Relaxed structures: I-42d AgGaS2(101) on Fd-3m Ge(110)

2 cells of AgGaS2(101) on 3 of Ge(110), with [010] along [001]; the film is strained by +1.7% and −1.3% in the plane and +0.0% along its normal. The learned potential PET-MAD placed the film on the substrate, for up to three pairs of terminations. DFT then relaxed up to 6 Å on each side of the interface, with the rest of the substrate held and the rest of the film rigid, and the same atoms of each slab alone.

The interface (20 Ag, 20 Ga, 66 Ge, 6 H and 40 S atoms), relaxed in r2SCAN+rVV10:
152
Lattice="0 5.658 0 -12.0024 0 0 0 0 60.48" pbc="T T F"
H -11.991 1.942 6.774
H -7.991 1.942 6.774
H -3.99 1.942 6.774
H -10.001 5.136 6.771
H -6 5.136 6.771
H -1.999 5.136 6.771
Ge -11.999 2.852 8.016
Ge -7.998 2.852 8.016
Ge -3.997 2.852 8.016
Ge -9.998 4.229 8.016
Ge -5.997 4.229 8.016
Ge -1.997 4.229 8.016
Ge -9.998 0.001 9.988
Ge -5.998 0.001 9.988
Ge -1.997 0.001 9.988
Ge -11.998 1.418 9.987
Ge -7.998 1.418 9.987
Ge -3.997 1.418 9.987
Ge -12.001 2.829 11.99
Ge -8 2.829 11.99
Ge -3.999 2.829 11.99
Ge -9.999 4.246 11.99
Ge -5.999 4.246 11.99
Ge -1.998 4.246 11.99
Ge -10.002 0 13.991
Ge -6.001 0 13.991
Ge -2 0 13.991
Ge -8.002 1.415 13.991
Ge -4.001 1.415 13.991
Ge 0 1.415 13.991
Ge -8.002 2.829 15.991
Ge -4.001 2.829 15.991
Ge 0 2.829 15.991
Ge -10.002 4.244 15.991
Ge -6.001 4.244 15.991
Ge -2 4.244 15.991
Ge -10.002 0 17.992
Ge -6.001 0 17.992
Ge -2 0 17.992
Ge -8.002 1.415 17.992
Ge -4.001 1.415 17.992
Ge 0 1.415 17.992
Ge -8.002 2.829 19.992
Ge -4.001 2.829 19.992
Ge 0 2.829 19.992
Ge -10.002 4.244 19.992
Ge -6.001 4.244 19.992
Ge -2 4.244 19.992
Ge -10.002 0 21.992
Ge -6.001 0 21.992
Ge -2 0 21.992
Ge -8.002 1.415 21.992
Ge -4.001 1.415 21.992
Ge 0 1.415 21.992
Ge -11.987 2.838 23.986
Ge -8.019 2.831 23.974
Ge -4.019 2.817 24.027
Ge -6.002 4.249 24.011
Ge -2.02 4.229 23.98
Ge -10.003 4.255 24.018
Ge -2.011 0.069 25.921
Ge -6.031 0.017 26.01
Ge -11.985 1.384 25.958
Ge -8.043 1.387 25.956
Ge -4.031 1.469 26.102
Ge -10.007 5.56 26.108
Ge -1.845 4.375 27.922
Ge -7.874 2.698 27.985
Ge -4.019 3.179 27.992
Ge -0.11 2.617 28.063
Ge -10.007 3.925 28.09
Ge -6.174 4.463 28.144
Ag -0.555 0.496 29.559
Ag -7.496 0.69 29.598
S -10.011 5.314 29.957
S -3.933 2.662 30.306
Ag -1.307 3.162 30.388
Ag -5.968 4.25 30.735
S -7.931 2.631 31.513
S -1.864 5.568 31.691
Ga -9.714 4.062 31.875
Ga -3.682 1.217 32.048
S -11.606 2.845 32.423
S -5.558 0.08 32.681
Ga -7.45 1.26 33.262
Ga -1.36 4.042 33.308
S -9.171 5.45 33.64
S -3.131 2.667 33.746
Ag -11.098 1.3 34.421
Ag -5.076 4.063 34.518
S -6.925 2.449 35.144
S -0.923 5.278 35.144
Ag -2.789 1.218 35.768
Ag -8.79 4.047 35.768
S -10.749 2.656 36.586
S -4.748 5.486 36.586
Ga -6.494 1.233 37.026
Ga -0.493 4.062 37.026
S -8.341 0.038 37.65
S -2.34 2.867 37.65
Ga -10.187 1.233 38.275
Ga -4.186 4.062 38.275
S -5.933 2.659 38.713
S -11.934 5.488 38.713
Ag -1.891 1.217 39.53
Ag -7.892 4.046 39.53
S -9.759 2.449 40.157
S -3.758 5.278 40.157
Ag -5.624 1.218 40.781
Ag -11.625 4.047 40.781
S -1.581 2.656 41.599
S -7.582 5.486 41.599
Ga -9.329 1.233 42.039
Ga -3.328 4.062 42.039
S -11.176 0.038 42.663
S -5.174 2.867 42.663
Ga -1.019 1.233 43.288
Ga -7.02 4.062 43.288
S -8.768 2.659 43.726
S -2.767 5.488 43.726
Ag -4.725 1.217 44.543
Ag -10.727 4.046 44.543
S -0.592 2.449 45.17
S -6.593 5.278 45.17
Ag -8.459 1.218 45.794
Ag -2.457 4.047 45.794
S -4.416 2.656 46.612
S -10.417 5.486 46.612
Ga -0.161 1.233 47.052
Ga -6.162 4.062 47.052
S -2.008 0.038 47.676
S -8.009 2.867 47.676
Ga -3.854 1.233 48.301
Ga -9.855 4.062 48.301
S -11.602 2.659 48.739
S -5.601 5.488 48.739
Ag -7.57 1.202 49.582
Ag -1.569 4.031 49.582
S -3.423 2.422 50.19
S -9.424 5.252 50.19
Ag -11.123 1.362 50.866
Ag -5.122 4.191 50.866
S -7.142 2.77 51.547
S -1.14 5.599 51.547
Ga -2.997 1.242 52.129
Ga -8.998 4.071 52.129
Ga -6.742 0.896 52.677
Ga -0.741 3.725 52.677
S -10.728 2.814 52.904
S -4.727 5.643 52.904
S -2.388 2.725 53.701
S -8.389 5.554 53.701

The strained slab of I-42d AgGaS2(101) alone (20 Ag, 20 Ga and 40 S atoms), relaxed in r2SCAN+rVV10:
80
Lattice="0 5.658 0 -12.0024 0 0 0 0 38.4" pbc="T T F"
S -4.271 2.077 7.293
S -10.272 4.906 7.293
Ag -8.874 1.088 7.703
Ag -2.873 3.917 7.702
Ag -11.616 0.966 8.502
Ag -5.614 3.795 8.503
S -7.888 2.759 9.038
S -1.886 5.588 9.038
Ga -3.743 1.309 9.325
Ga -9.744 4.138 9.325
S -5.546 0.058 10.056
S -11.547 2.887 10.055
Ga -7.41 1.23 10.689
Ga -1.408 4.059 10.688
S -3.137 2.642 11.108
S -9.139 5.471 11.108
Ag -11.078 1.227 11.92
Ag -5.077 4.056 11.92
S -6.939 2.443 12.559
S -0.937 5.272 12.559
Ag -2.803 1.213 13.183
Ag -8.805 4.042 13.183
S -10.763 2.651 14.001
S -4.762 5.48 14.001
Ga -6.508 1.228 14.441
Ga -0.507 4.057 14.441
S -8.355 0.033 15.065
S -2.354 2.862 15.065
Ga -10.201 1.228 15.69
Ga -4.2 4.057 15.69
S -5.947 2.654 16.129
S -11.948 5.483 16.129
Ag -1.905 1.212 16.945
Ag -7.906 4.04 16.945
S -9.773 2.443 17.572
S -3.772 5.272 17.572
Ag -5.638 1.213 18.196
Ag -11.639 4.042 18.196
S -1.595 2.651 19.014
S -7.596 5.48 19.014
Ga -9.343 1.228 19.454
Ga -3.342 4.057 19.454
S -11.19 0.033 20.078
S -5.188 2.862 20.078
Ga -1.033 1.228 20.703
Ga -7.034 4.057 20.703
S -8.782 2.654 21.142
S -2.781 5.483 21.142
Ag -4.739 1.212 21.958
Ag -10.741 4.04 21.958
S -0.606 2.443 22.585
S -6.607 5.272 22.585
Ag -8.472 1.213 23.209
Ag -2.471 4.042 23.209
S -4.43 2.651 24.027
S -10.431 5.48 24.027
Ga -0.175 1.228 24.467
Ga -6.176 4.057 24.467
S -2.022 0.033 25.091
S -8.023 2.862 25.091
Ga -3.868 1.228 25.716
Ga -9.869 4.057 25.716
S -11.616 2.654 26.155
S -5.615 5.483 26.155
Ag -7.584 1.197 26.997
Ag -1.583 4.026 26.997
S -3.437 2.417 27.605
S -9.438 5.246 27.605
Ag -11.137 1.357 28.281
Ag -5.136 4.186 28.281
S -7.156 2.765 28.962
S -1.154 5.594 28.962
Ga -3.011 1.237 29.544
Ga -9.012 4.066 29.544
Ga -6.756 0.89 30.092
Ga -0.755 3.719 30.092
S -10.742 2.809 30.319
S -4.741 5.638 30.319
S -2.402 2.719 31.117
S -8.403 5.548 31.117

The strained slab of I-42d AgGaS2(101) alone (20 Ag, 20 Ga and 40 S atoms), relaxed in r2SCAN+rVV10:
80
Lattice="0 5.658 0 -12.0024 0 0 0 0 38.4" pbc="T T F"
S -0.023 2.61 7.283
S -6.024 5.438 7.284
S -3.682 2.706 8.073
S -9.683 5.535 8.073
Ga -7.669 0.787 8.307
Ga -1.667 3.616 8.307
Ga -11.41 1.132 8.857
Ga -5.409 3.961 8.858
S -7.262 2.656 9.446
S -1.261 5.485 9.445
Ag -3.276 1.263 10.113
Ag -9.278 4.091 10.113
S -10.971 2.313 10.793
S -4.969 5.143 10.792
Ag -6.818 1.088 11.412
Ag -0.818 3.919 11.411
S -2.794 2.552 12.241
S -8.795 5.381 12.241
Ga -10.536 1.126 12.682
Ga -4.534 3.955 12.682
S -6.381 2.76 13.306
S -0.38 5.589 13.306
Ga -2.226 1.126 13.931
Ga -8.227 3.955 13.931
S -9.974 2.552 14.37
S -3.973 5.381 14.37
Ag -5.932 1.11 15.186
Ag -11.933 3.939 15.186
S -1.798 2.342 15.813
S -7.799 5.171 15.813
Ag -9.665 1.111 16.437
Ag -3.664 3.94 16.437
S -5.622 2.55 17.255
S -11.623 5.378 17.255
Ga -1.368 1.126 17.695
Ga -7.369 3.955 17.695
S -9.216 2.76 18.319
S -3.214 5.589 18.319
Ga -5.06 1.126 18.944
Ga -11.061 3.955 18.944
S -0.807 2.552 19.383
S -6.808 5.381 19.383
Ag -8.767 1.11 20.199
Ag -2.765 3.939 20.199
S -4.633 2.342 20.826
S -10.634 5.171 20.826
Ag -0.497 1.111 21.45
Ag -6.498 3.94 21.45
S -8.457 2.55 22.268
S -2.456 5.378 22.268
Ga -4.202 1.126 22.708
Ga -10.204 3.955 22.708
S -0.048 2.76 23.332
S -6.049 5.589 23.332
Ga -7.895 1.126 23.957
Ga -1.894 3.955 23.957
S -3.641 2.552 24.396
S -9.642 5.381 24.396
Ag -11.601 1.11 25.212
Ag -5.6 3.939 25.212
S -7.467 2.342 25.839
S -1.466 5.171 25.839
Ag -3.323 1.125 26.472
Ag -9.324 3.954 26.472
S -11.262 2.541 27.286
S -5.261 5.37 27.286
Ga -6.998 1.122 27.703
Ga -0.997 3.951 27.703
S -2.86 2.783 28.341
S -8.861 5.612 28.341
Ga -10.662 1.206 29.075
Ga -4.661 4.035 29.075
S -6.533 2.669 29.346
S -0.532 5.498 29.346
Ag -2.814 0.84 29.879
Ag -8.815 3.669 29.879
Ag -5.56 0.965 30.645
Ag -11.561 3.794 30.645
S -10.16 1.978 31.117
S -4.159 4.807 31.117
